Relaxed point defects in Hf11N12 (P-1)

Each is one defect in a periodic cell, named by the atoms that it adds and removes. Nearby atoms may have rearranged, and its site needn't be the most stable one. Unless it was free, the lattice is the bulk crystal's, which may come from another functional.

One interstitial S atom (Hf44N48S), relaxed in PBEsol with the lattice free:
93
Lattice="1.5934 -7.9152 6.7519 -7.9536 -1.5694 6.7587 -0.0066 -3.2044 -13.52" pbc="T T T"
N -0.014 -3.199 -11.254
Hf 0.002 -6.347 -8.982
N -1.597 -4.778 -9.046
Hf 0.021 -3.212 -8.961
N 0.062 -9.499 -6.762
Hf -1.584 -8.095 -6.78
N -3.026 -6.488 -6.846
N -0.074 -6.395 -6.806
Hf -1.566 -4.769 -6.781
N -0.063 -3.14 -6.771
N -3.009 -3.049 -6.797
S -4.817 -4.783 -5.841
Hf -3.164 -9.561 -4.572
Hf -0.017 -9.548 -4.576
Hf -3.179 -6.354 -4.606
Hf -6.372 -6.338 -4.614
Hf 0.011 -6.32 -4.611
Hf -3.163 -3.172 -4.588
Hf 0.025 -3.22 -4.58
N -4.78 -7.949 -4.504
N -1.603 -7.931 -4.512
N -1.587 -4.767 -4.497
N -1.591 -11.108 -4.435
N -4.73 -4.737 -4.112
N -6.384 -6.365 -2.352
N -0.007 -6.356 -2.357
N -6.379 -9.523 -2.284
N -3.183 -9.522 -2.279
N 0.002 -9.517 -2.283
N -3.183 -6.363 -2.271
N -6.373 -3.168 -2.259
N -3.182 -3.177 -2.251
N -0.015 -3.195 -2.278
Hf -4.76 -11.132 -2.218
Hf -1.608 -11.133 -2.184
Hf -4.795 -7.904 -2.219
Hf -1.574 -7.919 -2.214
Hf -1.591 -4.796 -2.208
Hf -1.621 -1.562 -2.202
Hf -4.821 -4.818 -2.055
N -4.956 -10.973 -0.084
Hf -3.19 -9.644 -0.021
Hf -6.38 -9.366 -0.021
Hf 0.015 -9.357 -0.029
N -4.695 -7.977 -0.018
N -1.667 -7.972 -0.04
Hf -3.174 -6.359 0.013
N -4.707 -4.714 0.048
N -1.682 -4.725 -0.008
Hf -6.376 -3.284 0.027
Hf -0.019 -3.329 -0.014
Hf -3.18 -3.042 0.014
N -1.533 -1.635 -0.02
Hf -1.576 -7.891 2.146
Hf -4.78 -11.105 2.162
N -6.36 -9.515 2.246
Hf -4.796 -7.899 2.18
Hf -4.791 -4.772 2.208
Hf -1.574 -4.792 2.19
N 0.009 -3.159 2.241
Hf -1.618 -1.551 2.184
Hf -4.751 -1.547 2.155
N -3.179 -9.503 2.255
N -0.003 -9.515 2.25
N -6.364 -6.337 2.334
N -3.184 -6.342 2.274
N 0.001 -6.334 2.327
N -6.363 -3.163 2.26
N -3.183 -3.169 2.265
N -1.592 -7.931 4.4
N -4.78 -1.582 4.422
Hf -6.385 -9.465 4.543
N -4.771 -7.924 4.472
Hf -3.156 -6.371 4.543
N -4.778 -4.762 4.503
N -1.587 -4.76 4.475
Hf -6.363 -3.155 4.526
Hf -3.2 -3.138 4.537
Hf -3.166 -9.497 4.551
Hf -6.385 -6.375 4.581
Hf -0.02 -6.371 4.575
N -6.272 -9.53 6.738
N -3.246 -9.541 6.726
Hf -4.766 -7.912 6.747
Hf 1.556 -7.918 6.729
N -3.261 -6.285 6.744
Hf -4.77 -4.632 6.746
N -6.536 -3.301 6.657
N -6.293 -6.291 6.762
Hf -6.383 -9.467 8.946
Hf -6.377 -6.344 8.942
N -4.773 -7.905 9.017
N -6.367 -9.494 11.224
